Relaxed structures: Fd-3m MgAl2O4(100) on Pmc21 InGaN2(100) [wurtzite (11-20)]

1 cell of MgAl2O4(100) on 1 of InGaN2(100), with [01-1] along [001]; the film is strained by +2.6% and −4.4% in the plane and +0.9% along its normal. The learned potential PET-MAD placed the film on the substrate, for up to three pairs of terminations. DFT then relaxed up to 6 Å on each side of the interface, with the rest of the substrate held and the rest of the film rigid, and the same atoms of each slab alone.

The interface (18 Al, 14 Ga, 14 In, 9 Mg, 28 N and 36 O atoms), relaxed in r2SCAN+rVV10:
119
Lattice="5.4497 0 0 0 5.8485 0 0 0 56" pbc="T T F"
N 4.89 1.085 7.24
N 2.165 4.765 7.241
In 2.839 0.889 7.349
In 0.112 4.96 7.346
N 1.946 2.096 8.85
N 4.671 3.754 8.848
Ga 0.002 1.978 8.858
Ga 2.727 3.872 8.857
In 2.729 1.014 10.557
N 4.904 1.08 10.556
In 0.004 4.834 10.557
N 2.178 4.769 10.557
Ga 0.007 1.987 12.217
N 1.951 2.085 12.217
N 4.676 3.763 12.217
Ga 2.732 3.862 12.217
In 2.726 1.012 13.888
N 4.896 1.078 13.888
In 0.001 4.837 13.888
N 2.172 4.771 13.888
Ga 0.007 1.987 15.558
N 1.951 2.085 15.558
N 4.676 3.763 15.558
Ga 2.732 3.862 15.558
In 2.726 1.012 17.229
N 4.896 1.078 17.229
In 0.001 4.837 17.229
N 2.172 4.771 17.229
Ga 0.007 1.987 18.899
N 1.951 2.085 18.899
N 4.676 3.763 18.899
Ga 2.732 3.862 18.899
In 2.726 1.012 20.57
N 4.896 1.078 20.57
In 0.001 4.837 20.57
N 2.172 4.771 20.57
Ga 0.007 1.987 22.241
N 1.951 2.085 22.241
N 4.676 3.763 22.241
Ga 2.732 3.862 22.241
In 2.726 1.012 23.911
N 4.896 1.078 23.911
In 0.001 4.837 23.911
N 2.172 4.771 23.911
Ga 5.446 2.006 25.56
N 1.946 2.079 25.587
N 4.687 3.789 25.61
Ga 2.74 3.857 25.56
In 2.69 0.975 27.232
N 4.873 1.105 27.204
N 2.162 4.721 27.198
In 5.433 4.851 27.349
Ga 5.402 2.077 28.826
Ga 2.74 3.788 28.873
N 1.911 2.006 29.073
N 4.663 3.84 29.083
O 1.912 5.063 29.983
O 4.482 1.052 30.135
Al 2.739 0.729 30.168
Mg 0.095 4.902 30.773
O 2.84 0.733 31.985
O 2.965 3.158 31.976
Al 4.324 1.934 32.083
O 0.218 3.268 32.152
O 0.253 0.652 32.279
Al 1.6 2.049 32.362
Mg 2.83 4.836 32.958
O 4.386 1.965 34.022
Al 0.145 0.485 34.149
O 1.381 2.011 34.144
Al 0.115 3.463 34.154
O 4.326 4.895 34.234
O 1.387 4.888 34.263
Mg 2.92 1.975 35.258
O 0.134 0.352 36.058
O 0.127 3.594 36.06
Al 1.492 4.897 36.188
Al 4.218 4.897 36.188
O 2.858 0.352 36.317
O 2.852 3.594 36.317
Mg 0.132 1.973 37.14
O 1.62 4.902 38.11
O 4.092 4.894 38.111
Al 2.857 0.511 38.223
Al 2.856 3.435 38.222
O 1.62 1.977 38.334
O 4.093 1.97 38.334
Mg 0.132 4.897 39.305
O 2.852 0.67 40.129
O 2.859 3.276 40.128
Al 1.493 1.973 40.257
Al 4.217 1.973 40.257
O 0.127 0.67 40.386
O 0.134 3.276 40.386
Mg 2.856 4.897 41.209
O 1.367 1.97 42.181
O 4.345 1.978 42.18
Al 0.131 0.511 42.292
Al 0.132 3.435 42.292
O 1.368 4.894 42.403
O 4.345 4.901 42.403
Mg 2.869 2.028 43.375
O 0.126 0.353 44.182
O 0.122 3.595 44.205
Al 1.468 4.877 44.327
Al 4.198 4.919 44.32
O 2.764 0.371 44.4
O 2.834 3.625 44.508
Mg 0.281 1.968 45.263
Al 2.801 0.566 46.225
O 4.099 5.031 46.162
O 4.143 1.846 46.363
Al 2.967 3.512 46.523
O 1.636 4.941 46.47
O 1.72 2.054 46.583
Mg 5.388 4.978 47.649
Al 4.768 2.001 48.044
O 4.06 3.547 48.18
O 5.275 0.621 48.778

The strained slab of Fd-3m MgAl2O4(100) alone (18 Al, 9 Mg and 36 O atoms), relaxed in r2SCAN+rVV10:
63
Lattice="5.4497 0 0 0 5.8485 0 0 0 33.6" pbc="T T F"
O 1.694 5.242 7.242
Al 2.927 0.318 7.802
O 4.486 0.96 7.76
Mg 0.251 5.172 8.434
Al 4.334 1.907 9.53
O 2.957 3.121 9.486
O 2.809 0.639 9.581
O 0.219 3.281 9.669
O 0.265 0.679 9.9
Al 1.602 2.027 9.914
Mg 2.847 4.758 10.588
O 4.383 1.985 11.581
Al 0.139 0.511 11.738
O 1.392 2.041 11.705
Al 0.112 3.462 11.715
O 1.382 4.893 11.843
O 4.335 4.899 11.82
Mg 2.927 1.979 12.825
O 0.137 0.357 13.635
O 0.13 3.599 13.637
Al 1.496 4.902 13.764
Al 4.221 4.903 13.765
O 2.862 0.357 13.894
O 2.855 3.599 13.894
Mg 0.135 1.978 14.717
O 1.623 4.907 15.687
O 4.095 4.899 15.688
Al 2.86 0.516 15.8
Al 2.859 3.441 15.799
O 1.623 1.982 15.911
O 4.096 1.975 15.911
Mg 0.136 4.903 16.881
O 2.855 0.675 17.706
O 2.862 3.281 17.704
Al 1.496 1.978 17.834
Al 4.22 1.978 17.833
O 0.13 0.675 17.963
O 0.137 3.281 17.963
Mg 2.859 4.902 18.786
O 1.37 1.975 19.757
O 4.348 1.983 19.756
Al 0.134 0.516 19.868
Al 0.135 3.44 19.869
O 1.371 4.9 19.98
O 4.348 4.906 19.98
Mg 2.872 2.034 20.951
O 0.13 0.358 21.759
O 0.125 3.6 21.781
Al 1.472 4.882 21.903
Al 4.201 4.924 21.896
O 2.768 0.376 21.976
O 2.837 3.63 22.084
Mg 0.284 1.973 22.84
O 4.102 5.037 23.738
Al 2.804 0.571 23.801
O 4.146 1.851 23.939
O 1.639 4.946 24.047
Al 2.97 3.517 24.099
O 1.724 2.059 24.16
Mg 5.391 4.983 25.226
Al 4.771 2.006 25.621
O 4.063 3.552 25.756
O 5.278 0.626 26.354

The interface (18 Al, 14 Ga, 14 In, 9 Mg, 28 N and 36 O atoms), relaxed in r2SCAN+rVV10:
119
Lattice="5.4497 0 0 0 5.8485 0 0 0 56" pbc="T T F"
N 1.891 2.066 7.128
N 4.616 3.784 7.124
Ga 2.816 3.635 7.45
Ga 0.09 2.215 7.451
In 2.705 0.974 8.762
In 5.43 4.876 8.761
N 4.872 1.088 8.868
N 2.149 4.763 8.868
Ga 0.01 2.002 10.541
N 1.956 2.067 10.49
Ga 2.736 3.847 10.54
N 4.682 3.783 10.488
In 2.726 1.012 12.175
N 4.896 1.078 12.175
In 0.001 4.837 12.175
N 2.172 4.771 12.175
Ga 0.007 1.987 13.846
N 1.951 2.085 13.846
N 4.676 3.763 13.846
Ga 2.732 3.862 13.846
In 2.726 1.012 15.516
N 4.896 1.078 15.516
In 0.001 4.837 15.516
N 2.172 4.771 15.516
Ga 0.007 1.987 17.187
N 1.951 2.085 17.187
N 4.676 3.763 17.187
Ga 2.732 3.862 17.187
In 2.726 1.012 18.858
N 4.896 1.078 18.858
In 0.001 4.837 18.858
N 2.172 4.771 18.858
Ga 0.007 1.987 20.528
N 1.951 2.085 20.528
N 4.676 3.763 20.528
Ga 2.732 3.862 20.528
In 2.726 1.012 22.199
N 4.896 1.078 22.199
In 0.001 4.837 22.199
N 2.172 4.771 22.199
Ga 0.007 1.987 23.869
N 1.951 2.085 23.869
N 4.676 3.763 23.869
Ga 2.732 3.862 23.869
In 2.737 1.015 25.535
N 4.906 1.094 25.546
N 2.171 4.773 25.53
In 0 4.852 25.521
N 1.964 2.067 27.209
Ga 2.734 3.837 27.165
N 4.678 3.787 27.202
Ga 0.015 2.007 27.252
In 0.034 4.976 28.778
In 2.791 0.942 28.864
N 4.906 1.162 28.925
N 2.157 4.75 28.869
O 1.95 2.205 30.243
Al 2.81 3.689 30.257
O 4.535 4.011 30.349
Mg 0.122 2.092 30.869
O 2.988 0.295 32.048
O 2.854 3.744 32.108
O 0.236 0.405 32.234
Al 4.349 4.909 32.201
O 0.286 3.643 32.433
Al 1.622 5.038 32.493
Mg 2.827 1.981 33.042
O 4.398 4.973 34.138
Al 0.124 0.618 34.271
O 4.331 2.043 34.343
Al 0.157 3.482 34.273
O 1.396 5.029 34.269
O 1.399 2.035 34.38
Mg 2.936 4.976 35.378
O 0.136 0.744 36.177
O 0.143 3.351 36.176
Al 1.501 2.048 36.305
Al 4.226 2.048 36.305
O 2.86 0.745 36.434
O 2.867 3.351 36.435
Mg 0.14 4.972 37.258
O 4.101 2.045 38.229
O 1.629 2.053 38.228
Al 2.864 0.586 38.34
Al 2.865 3.51 38.34
O 1.629 4.976 38.452
O 4.101 4.969 38.451
Mg 0.141 2.048 39.422
O 2.867 0.427 40.245
O 2.86 3.669 40.246
Al 1.501 4.972 40.375
Al 4.226 4.972 40.374
O 0.142 0.427 40.504
O 0.135 3.669 40.504
Mg 2.865 2.048 41.327
O 1.376 4.969 42.298
O 4.354 4.977 42.297
Al 0.141 0.586 42.41
Al 0.139 3.51 42.409
O 1.376 2.045 42.521
O 4.354 2.052 42.521
Mg 2.877 5.027 43.492
O 0.131 0.746 44.322
O 0.135 3.353 44.3
Al 1.477 2.028 44.444
Al 4.207 2.07 44.437
O 2.773 3.37 44.517
O 2.843 0.775 44.625
Mg 0.289 4.967 45.38
O 4.107 2.182 46.279
Al 2.809 3.565 46.342
O 4.151 4.845 46.48
Al 2.976 0.663 46.64
O 1.644 2.091 46.587
O 1.729 5.053 46.7
Mg 5.396 2.129 47.767
Al 4.776 5 48.161
O 4.069 0.697 48.297
O 5.284 3.62 48.895
